Relaxed point defects in BP (P63mc)

Each is one defect in a periodic cell, named by the atoms that it adds and removes. Nearby atoms may have rearranged, and its site needn't be the most stable one. Unless it was free, the lattice is the bulk crystal's, which may come from another functional.

O in place of one P atom (B70OP69, charge +1), loosely relaxed in r2SCAN:
140
Lattice="9.5742 5.5277 -5.2952 3.1914 11.0553 5.2952 11.1699 -2.7638 5.2952" pbc="T T T"
O 9.888 7.547 -3.443
P 7.978 4.575 -3.316
P 11.113 4.668 -3.328
B 11.066 6.602 -2.757
B 6.353 3.672 -2.621
B 9.567 3.68 -2.629
B 7.676 6.273 -2.524
P 9.567 3.676 -0.655
P 12.756 3.691 -0.662
P 15.949 3.678 -0.656
P 14.349 6.445 -0.662
P 11.13 6.477 -0.723
P 9.58 9.161 -0.722
P 12.773 9.215 -0.668
P 11.162 11.966 -0.662
P 1.611 0.931 -0.619
P 6.373 3.667 -0.647
P 19.185 3.704 -0.553
P 7.928 6.42 -0.63
B 3.218 1.848 0
B 6.384 1.829 0.012
B 9.575 1.834 0.016
B 12.756 1.843 0.008
B 4.785 4.604 0.012
B 7.968 4.578 0.025
B 11.156 4.621 -0.023
B 14.354 4.607 0.008
B 17.544 4.6 0.016
B 6.352 7.375 0.025
B 9.555 7.358 -0.005
B 12.745 7.374 -0.015
B 15.947 7.367 0.008
B 7.984 10.113 -0.023
B 11.163 10.114 -0.015
B 14.362 10.134 0.01
B 12.759 12.891 0.008
P 4.782 -0.918 1.987
P 6.375 1.837 1.992
P 9.574 1.834 2.002
P 12.76 1.842 1.992
P 15.946 1.835 1.986
P 3.199 1.865 1.969
P 1.62 4.601 1.97
P 4.798 4.612 1.99
P 7.976 4.595 1.999
P 11.164 4.615 1.974
P 14.352 4.611 1.986
P 17.524 4.617 1.98
P 19.174 7.288 1.967
P 6.372 7.374 2
P 9.561 7.361 1.986
P 12.753 7.37 1.977
P 15.951 7.367 1.986
P 7.985 10.124 1.973
P 11.165 10.122 1.977
P 14.361 10.132 1.99
P 17.557 10.11 1.987
P 9.576 12.889 1.986
P 12.762 12.892 1.987
P 15.939 12.912 1.988
B 20.825 6.285 2.54
B 3.211 3.697 2.649
B 7.979 11.969 2.65
B 4.774 0.917 2.658
B 7.97 0.915 2.662
B 11.172 0.906 2.679
B 14.355 0.916 2.652
B 6.381 3.678 2.66
B 9.575 3.682 2.656
B 12.758 3.687 2.65
B 15.928 3.665 2.674
B 4.781 6.45 2.66
B 7.967 6.442 2.659
B 11.164 6.449 2.651
B 17.545 6.442 2.666
B 14.352 6.451 2.654
B 6.381 9.216 2.657
B 9.572 9.206 2.651
B 12.762 9.21 2.652
B 15.955 9.206 2.659
B 19.173 9.169 2.655
B 11.168 11.967 2.655
B 14.356 11.976 2.659
B 17.55 11.974 2.658
B 15.932 14.783 2.655
P 7.972 0.917 4.638
P 14.366 0.922 4.626
P 6.38 3.681 4.639
P 9.575 3.684 4.638
P 12.763 3.695 4.63
P 15.937 3.682 4.647
P 4.784 6.446 4.64
P 7.974 6.444 4.642
P 11.166 6.448 4.639
P 17.541 6.445 4.64
P 14.354 6.452 4.641
P 3.185 9.207 4.638
P 6.383 9.21 4.638
P 9.573 9.207 4.638
P 12.764 9.21 4.639
P 15.952 9.21 4.64
P 19.15 9.198 4.634
P 7.989 11.967 4.63
P 11.172 11.966 4.641
P 14.358 11.971 4.64
P 17.546 11.971 4.639
P 20.735 11.97 4.639
P 11.187 0.924 4.676
B 9.568 1.838 5.296
B 12.783 1.861 5.295
B 7.976 4.601 5.302
B 11.167 4.605 5.303
B 14.35 4.612 5.307
B 6.377 7.37 5.303
B 9.569 7.367 5.305
B 12.759 7.376 5.314
B 15.949 7.374 5.311
B 4.781 10.13 5.297
B 7.977 10.131 5.303
B 11.172 10.126 5.314
B 14.358 10.132 5.311
B 17.548 10.125 5.303
B 20.741 10.127 5.303
B 19.141 12.893 5.303
B 22.329 12.892 5.31
B 11.258 -0.873 5.519
P 11.171 4.598 7.282
P 14.353 4.601 7.287
P 9.57 7.367 7.286
P 12.762 7.376 7.307
P 15.95 7.372 7.297
P 11.174 10.127 7.306
P 14.361 10.133 7.298
P 17.55 10.127 7.288
B 12.756 3.675 7.953
B 11.164 6.444 7.956
B 14.352 6.443 7.956
B 9.568 9.209 7.957
B 12.787 9.224 8.007
B 15.946 9.221 7.974

O in place of one P atom (B70OP69, charge -1), loosely relaxed in r2SCAN:
140
Lattice="9.5742 5.5277 -5.2952 3.1914 11.0553 5.2952 11.1699 -2.7638 5.2952" pbc="T T T"
P 11.207 4.615 -3.277
P 8.043 4.677 -3.326
B 8.068 6.603 -2.764
B 6.424 3.733 -2.648
B 9.601 3.695 -2.646
B 11.377 6.342 -2.558
P 6.396 3.697 -0.67
P 9.587 3.689 -0.666
P 12.765 3.682 -0.663
P 15.945 3.683 -0.666
P 11.198 6.434 -0.695
P 14.362 6.449 -0.67
P 8.025 6.485 -0.728
P 9.571 9.147 -0.731
P 12.769 9.2 -0.669
P 11.167 11.959 -0.671
P 1.548 0.948 -0.534
B 3.195 1.836 0.039
B 6.394 1.849 -0.003
B 9.58 1.844 0.003
B 12.771 1.84 0.013
B 4.792 4.607 0.004
B 7.992 4.629 -0.031
B 11.174 4.607 0.014
B 14.356 4.607 0.006
B 17.525 4.613 -0.004
B 6.404 7.372 -0.021
B 9.6 7.352 0.012
B 12.765 7.366 0.011
B 15.952 7.372 0.001
B 7.992 10.111 -0.019
B 11.159 10.11 -0.032
B 14.36 10.132 0
B 12.764 12.89 0
O 20.326 4.845 1.781
P 4.794 -0.922 1.987
P 3.211 1.811 2.017
P 6.416 1.841 1.978
P 9.589 1.843 1.987
P 12.777 1.834 1.999
P 15.97 1.846 1.986
P 1.564 4.504 1.968
P 4.79 4.597 1.984
P 7.984 4.619 1.966
P 11.173 4.602 1.987
P 14.36 4.607 1.988
P 17.537 4.629 1.969
P 6.391 7.373 1.972
P 9.576 7.367 1.984
P 12.766 7.37 1.986
P 15.941 7.379 1.985
P 19.128 7.367 1.972
P 7.993 10.134 1.974
P 11.165 10.125 1.967
P 14.361 10.136 1.986
P 17.558 10.122 1.989
P 9.594 12.92 1.986
P 12.775 12.904 1.982
P 15.975 12.88 1.985
B 20.665 6.273 2.527
B 4.833 0.93 2.647
B 7.999 0.924 2.645
B 3.202 3.658 2.649
B 6.394 3.686 2.642
B 9.576 3.691 2.646
B 4.797 6.443 2.646
B 7.983 6.452 2.65
B 17.527 6.465 2.645
B 12.765 9.211 2.65
B 11.181 11.973 2.641
B 11.177 0.915 2.672
B 14.378 0.916 2.663
B 12.769 3.68 2.66
B 15.96 3.686 2.652
B 11.173 6.447 2.654
B 14.356 6.45 2.659
B 6.392 9.216 2.652
B 9.579 9.208 2.652
B 15.954 9.216 2.657
B 19.151 9.2 2.656
B 7.991 11.985 2.656
B 14.37 11.976 2.652
B 17.564 11.958 2.654
B 15.971 14.709 2.654
P 7.974 0.926 4.622
P 14.368 0.908 4.644
P 6.385 3.687 4.628
P 9.567 3.697 4.626
P 12.773 3.678 4.639
P 15.967 3.682 4.628
P 4.792 6.447 4.629
P 11.175 6.446 4.636
P 14.365 6.446 4.644
P 7.978 6.45 4.63
P 17.547 6.452 4.626
P 3.203 9.212 4.644
P 6.388 9.219 4.639
P 9.581 9.21 4.634
P 12.77 9.213 4.636
P 15.956 9.211 4.642
P 19.153 9.2 4.637
P 7.98 11.975 4.641
P 11.177 11.973 4.627
P 14.367 11.974 4.636
P 17.558 11.967 4.639
P 20.752 11.971 4.638
P 9.56 -1.832 4.668
P 11.151 0.93 4.664
B 12.767 1.834 5.298
B 9.554 1.865 5.292
B 7.976 4.612 5.301
B 11.171 4.602 5.3
B 14.368 4.601 5.303
B 6.385 7.369 5.3
B 9.577 7.366 5.301
B 12.769 7.371 5.309
B 15.957 7.374 5.316
B 4.796 10.134 5.332
B 7.987 10.131 5.302
B 11.176 10.133 5.302
B 14.363 10.134 5.312
B 17.551 10.124 5.315
B 20.747 10.128 5.3
B 19.153 12.895 5.301
B 22.346 12.897 5.299
B 11.064 -0.859 5.511
P 11.171 4.59 7.281
P 14.355 4.573 7.282
P 9.582 7.359 7.283
P 12.774 7.367 7.295
P 15.955 7.371 7.307
P 11.178 10.132 7.285
P 14.363 10.134 7.299
P 17.547 10.124 7.308
B 12.744 3.623 7.941
B 9.577 9.208 7.945
B 11.179 6.439 7.952
B 14.362 6.426 7.959
B 12.775 9.218 7.97
B 15.932 9.22 8.018

O in place of one P atom (B70OP69, atomic moments summing to 0.5 μB), loosely relaxed in r2SCAN:
140
Lattice="9.5742 5.5277 -5.2952 3.1914 11.0553 5.2952 11.1699 -2.7638 5.2952" pbc="T T T"
O 9.948 7.576 -3.479
P 7.95 4.586 -3.293
P 11.108 4.672 -3.332
B 11.074 6.606 -2.768
B 6.362 3.654 -2.64
B 9.553 3.689 -2.641
B 7.739 6.313 -2.541
P 6.379 3.676 -0.662
P 9.563 3.683 -0.663
P 12.755 3.694 -0.668
P 15.953 3.68 -0.655
P 7.942 6.429 -0.659
P 14.35 6.448 -0.666
P 11.125 6.483 -0.727
P 9.582 9.157 -0.725
P 12.774 9.217 -0.673
P 11.164 11.967 -0.666
P 1.614 0.932 -0.629
P 19.188 3.706 -0.543
B 3.22 1.849 -0.006
B 6.386 1.837 0.006
B 9.575 1.84 0.01
B 12.756 1.846 0.003
B 4.788 4.608 0.004
B 7.969 4.597 0.018
B 11.153 4.625 -0.03
B 14.352 4.609 0.003
B 17.545 4.602 0.03
B 6.367 7.368 0.019
B 9.547 7.355 0.001
B 12.744 7.373 -0.021
B 15.949 7.368 0.004
B 7.985 10.111 -0.029
B 11.162 10.115 -0.02
B 14.362 10.135 0.007
B 12.759 12.893 0.004
P 4.781 -0.915 1.984
P 6.382 1.839 1.988
P 9.576 1.837 1.996
P 12.76 1.843 1.987
P 15.949 1.837 1.984
P 3.207 1.866 1.965
P 1.622 4.607 1.966
P 4.799 4.614 1.985
P 7.974 4.597 1.991
P 11.156 4.616 1.969
P 14.338 4.606 1.982
P 17.518 4.591 2.003
P 19.173 7.282 1.964
P 6.373 7.372 1.992
P 9.566 7.365 1.984
P 12.754 7.37 1.973
P 15.954 7.364 1.984
P 7.981 10.118 1.969
P 11.164 10.124 1.973
P 14.36 10.133 1.987
P 17.555 10.109 1.984
P 9.563 12.88 1.982
P 12.758 12.899 1.984
P 15.937 12.912 1.985
B 20.83 6.295 2.536
B 14.359 0.919 2.646
B 3.214 3.699 2.643
B 12.747 3.692 2.641
B 14.35 6.449 2.649
B 12.761 9.21 2.648
B 19.172 9.165 2.649
B 7.976 11.958 2.641
B 11.165 11.968 2.649
B 15.928 14.785 2.649
B 4.782 0.921 2.653
B 7.976 0.917 2.66
B 11.175 0.908 2.672
B 6.383 3.682 2.655
B 9.571 3.685 2.651
B 15.916 3.682 2.655
B 7.97 6.444 2.655
B 17.544 6.429 2.655
B 4.784 6.451 2.655
B 11.163 6.45 2.651
B 6.381 9.211 2.651
B 9.573 9.206 2.651
B 15.952 9.204 2.655
B 14.351 11.977 2.654
B 17.548 11.975 2.655
P 7.974 0.912 4.639
P 14.369 0.924 4.621
P 6.381 3.682 4.634
P 9.575 3.684 4.634
P 12.767 3.697 4.623
P 15.946 3.685 4.633
P 4.784 6.447 4.634
P 7.975 6.445 4.637
P 11.167 6.448 4.637
P 17.545 6.438 4.631
P 14.357 6.453 4.637
P 3.182 9.212 4.638
P 6.383 9.212 4.633
P 9.573 9.209 4.637
P 12.764 9.211 4.636
P 15.953 9.21 4.636
P 19.151 9.197 4.628
P 7.992 11.97 4.623
P 11.173 11.969 4.637
P 14.358 11.974 4.636
P 17.548 11.973 4.637
P 20.738 11.974 4.64
P 11.189 0.928 4.668
B 9.57 1.838 5.292
B 12.784 1.864 5.289
B 7.976 4.602 5.299
B 11.169 4.605 5.3
B 14.356 4.612 5.301
B 6.377 7.371 5.299
B 9.57 7.368 5.303
B 12.761 7.377 5.313
B 15.954 7.372 5.305
B 4.781 10.133 5.292
B 7.977 10.134 5.3
B 11.172 10.128 5.313
B 14.358 10.133 5.307
B 17.55 10.125 5.298
B 20.741 10.125 5.298
B 19.141 12.894 5.302
B 22.331 12.893 5.325
B 11.269 -0.868 5.509
P 11.172 4.597 7.279
P 14.357 4.605 7.283
P 9.57 7.368 7.285
P 12.762 7.377 7.307
P 15.952 7.373 7.291
P 11.175 10.128 7.306
P 14.359 10.132 7.295
P 17.551 10.127 7.282
B 12.761 3.679 7.948
B 11.164 6.444 7.956
B 14.355 6.447 7.955
B 9.567 9.211 7.956
B 12.787 9.225 8.012
B 15.948 9.222 7.966

O in place of one P atom (B36OP35, charge +1), loosely relaxed in HSE06:
72
Lattice="9.5742 0 0 4.7871 8.2915 0 0 0 10.5903" pbc="T T T"
B 9.682 1.904 0.21
O 9.912 2.035 1.829
P 3.211 1.881 1.957
P 6.353 1.867 1.965
P 4.818 4.623 1.971
P 8.012 4.553 1.953
P 11.213 4.601 1.957
P 12.771 7.329 1.965
P 6.353 7.425 1.952
P 9.57 7.366 1.974
B 1.503 1.083 2.524
B 9.667 3.527 2.526
B 3.235 3.71 2.642
B 7.983 6.453 2.642
B 4.763 0.903 2.669
B 6.402 3.691 2.657
B 11.143 6.433 2.668
B 4.801 6.462 2.656
B 7.665 0.739 2.769
P 4.765 0.919 4.645
P 1.558 0.956 4.562
P 9.585 3.635 4.562
P 3.207 3.694 4.622
P 6.388 3.687 4.634
P 7.98 6.449 4.62
P 11.158 6.429 4.644
P 4.792 6.453 4.634
P 7.929 0.892 4.668
B 3.162 1.85 5.275
B 6.355 1.848 5.319
B 9.553 1.829 5.28
B 4.796 4.61 5.295
B 7.994 4.593 5.262
B 11.164 4.575 5.275
B 12.758 7.341 5.317
B 6.38 7.389 5.262
B 9.568 7.364 5.296
P 3.19 1.849 7.27
P 6.394 1.847 7.303
P 9.578 1.843 7.276
P 4.8 4.613 7.273
P 7.999 4.602 7.266
P 11.175 4.6 7.269
P 6.391 7.39 7.267
P 9.58 7.373 7.274
P 12.775 7.376 7.302
B 4.794 0.926 7.935
B 3.208 3.695 7.926
B 6.399 3.694 7.935
B 4.802 6.458 7.935
B 7.988 6.455 7.927
B 11.178 6.452 7.935
B 1.597 0.942 7.951
B 8.01 0.939 7.99
B 9.592 3.676 7.951
P 4.813 0.926 9.915
P 3.221 3.702 9.906
P 6.405 3.696 9.915
P 4.808 6.463 9.915
P 7.991 6.456 9.915
P 11.187 6.469 9.915
P 1.63 0.945 9.955
P 8.042 0.957 10.024
P 9.611 3.703 9.952
B 6.4 1.847 10.588
B 3.235 1.861 10.575
B 4.812 4.619 10.579
B 7.993 4.611 10.575
B 11.208 4.631 10.575
B 6.394 7.378 10.575
B 9.584 7.374 10.581
B 12.779 7.38 10.587

O in place of one P atom (B36OP35, atomic moments summing to 0.4 μB), loosely relaxed in HSE06:
72
Lattice="9.5742 0 0 4.7871 8.2915 0 0 0 10.5903" pbc="T T T"
B 6.403 1.849 0.018
B 12.783 7.38 0.018
B 9.689 1.904 0.203
O 9.936 2.042 1.805
P 6.355 1.837 1.992
P 3.197 1.877 1.957
P 8.01 4.546 1.954
P 4.819 4.624 1.974
P 11.204 4.592 1.958
P 12.747 7.348 1.994
P 6.35 7.426 1.952
P 9.573 7.368 1.976
B 1.503 1.088 2.513
B 9.669 3.531 2.522
B 3.234 3.709 2.636
B 6.398 3.675 2.645
B 4.788 6.469 2.645
B 7.984 6.452 2.633
B 4.754 0.921 2.651
B 11.153 6.419 2.651
B 7.741 0.785 2.751
P 4.782 0.924 4.631
P 7.95 0.904 4.64
P 1.561 0.962 4.558
P 9.591 3.634 4.562
P 3.211 3.695 4.618
P 6.393 3.68 4.627
P 11.17 6.441 4.63
P 4.789 6.46 4.626
P 7.985 6.452 4.613
B 3.174 1.848 5.268
B 6.377 1.84 5.317
B 9.553 1.828 5.291
B 4.801 4.614 5.287
B 7.998 4.593 5.255
B 11.168 4.585 5.268
B 6.383 7.392 5.255
B 9.575 7.368 5.288
B 12.763 7.363 5.317
P 6.401 1.846 7.302
P 9.585 1.847 7.28
P 3.198 1.851 7.265
P 4.806 4.616 7.267
P 8.003 4.602 7.26
P 11.181 4.605 7.265
P 6.393 7.391 7.261
P 9.587 7.375 7.269
P 12.779 7.381 7.301
B 1.605 0.943 7.95
B 4.8 0.928 7.938
B 3.213 3.698 7.924
B 6.403 3.695 7.937
B 4.806 6.46 7.937
B 7.993 6.456 7.923
B 11.184 6.455 7.937
B 8.017 0.942 8.002
B 9.598 3.681 7.951
P 1.637 0.944 9.949
P 4.821 0.928 9.919
P 3.224 3.703 9.905
P 6.407 3.69 9.919
P 9.616 3.706 9.95
P 4.806 6.466 9.919
P 7.995 6.457 9.912
P 11.194 6.473 9.919
P 8.047 0.959 10.04
B 3.237 1.861 10.575
B 4.814 4.62 10.581
B 7.996 4.611 10.574
B 11.21 4.633 10.575
B 6.398 7.379 10.574
B 9.586 7.375 10.583

O in place of one P atom (B36OP35, charge -1), loosely relaxed in HSE06:
72
Lattice="9.5742 0 0 4.7871 8.2915 0 0 0 10.5903" pbc="T T T"
B 3.17 1.842 0.031
B 6.373 7.384 0.028
B 9.458 1.912 0.204
O 9.173 2.08 1.766
P 3.2 1.818 2.013
P 6.391 1.863 1.963
P 11.146 4.528 1.963
P 4.767 4.62 1.982
P 7.968 4.591 1.967
P 6.413 7.378 2.013
P 9.576 7.365 1.979
P 12.805 7.421 1.964
B 8.079 1.077 2.512
B 9.514 3.505 2.509
B 4.828 0.923 2.646
B 3.196 3.668 2.642
B 6.362 3.7 2.633
B 7.995 6.412 2.643
B 11.176 6.443 2.63
B 4.806 6.466 2.642
B 1.807 0.814 2.737
P 1.628 0.905 4.608
P 4.792 0.922 4.622
P 8.022 0.955 4.558
P 9.575 3.62 4.554
P 3.19 3.675 4.624
P 6.375 3.69 4.617
P 7.981 6.442 4.622
P 11.17 6.447 4.612
P 4.794 6.458 4.625
B 3.188 1.838 5.315
B 6.4 1.838 5.266
B 9.597 1.819 5.304
B 4.776 4.61 5.286
B 7.99 4.584 5.264
B 11.154 4.586 5.255
B 6.383 7.369 5.314
B 9.573 7.365 5.286
B 12.767 7.388 5.257
P 3.175 1.844 7.298
P 6.38 1.845 7.265
P 9.564 1.845 7.285
P 4.775 4.613 7.27
P 7.975 4.604 7.262
P 11.152 4.598 7.262
P 6.372 7.381 7.297
P 9.566 7.373 7.269
P 12.761 7.388 7.264
B 4.782 0.927 7.941
B 3.184 3.691 7.943
B 6.375 3.694 7.928
B 4.781 6.458 7.944
B 7.974 6.454 7.939
B 11.167 6.452 7.928
B 1.569 0.941 8.008
B 7.979 0.939 7.959
B 9.562 3.68 7.955
P 4.757 0.927 9.925
P 3.178 3.684 9.929
P 6.362 3.7 9.913
P 4.782 6.465 9.93
P 7.961 6.473 9.922
P 11.165 6.453 9.92
P 7.948 0.943 9.957
P 1.531 0.962 10.047
P 9.544 3.704 9.951
B 6.339 1.856 10.582
B 4.765 4.617 10.589
B 7.946 4.633 10.582
B 11.157 4.607 10.583
B 9.566 7.372 10.585
B 12.755 7.377 10.584
